Ru2CO2 (I-4m2)

Ru2CO2 was derived from Mo2CO2 (I-4m2; itself a randomly generated crystal) by replacing Mo by Ru.

Method
VASP relaxed the cell in PBEsol, with PBE PAW potentials (C, O, Ru_pv), a 520 eV cutoff, Gaussian smearing of 0.1 eV.

Computing times, on virtual CPUs of a shared server
Method | k-points | One run
PBEsol (VASP) | 11×11×11 | 90 s on 1 CPU
One run is the wall time to compute the 5-atom cell from scratch, at fixed geometry with those k-points, plus any analysis of its bands, orbitals and charges, which differs between methods.

The cell's proportions changed by 39% as it relaxed. A machine-learned potential finds that this structure, once disturbed, distorts and gains at least 12 meV per atom. The density of states is a broadened average over interpolated bands, and can be 20% or more from the value at the Fermi level itself. The formation energy's elemental references include diamond-cubic C.

Structure
The crystal is tetragonal, I-4m2 (No. 119), with a = 3.164 Å, c = 12.831 Å. Its sites are C 2b (0, 0, 1/2); O 4e (0, 0, 0.1649); Ru 4f (0, 1/2, 0.0869).

Properties
Formation energy (eV/atom): PBEsol gives −0.199
Volume per atom (Å³): PBEsol gives 12.85
Density of states at E_F (states/eV per atom): PBEsol gives 0.65

It has no band gap in PBEsol, and the states at the Fermi level are mainly Ru d and O p. Local-orbital PBE in the program SIESTA disagrees on the volume per atom, giving 13.94 Å³. The machine-learned potential PET-OMat-S has no result, as it relaxes the parent to another structure.